Relaxed crystal structures

YMn7Co16Al8 (Fm-3m), relaxed in r2SCAN:
{"group": "Fm-3m", "cell": {"a": 11.54}, "sites": [["Y", "4a", 0, 0, 0], ["Mn", "4b", 0.5, 0.5, 0.5], ["Mn", "24d", 0, 0.25, 0.25], ["Al", "24e", 0.2559, 0, 0], ["Al", "8c", 0.25, 0.25, 0.25], ["Co", "32f", 0.1302, 0.1302, 0.1302], ["Co", "32f", 0.3745, 0.3745, 0.3745]]}
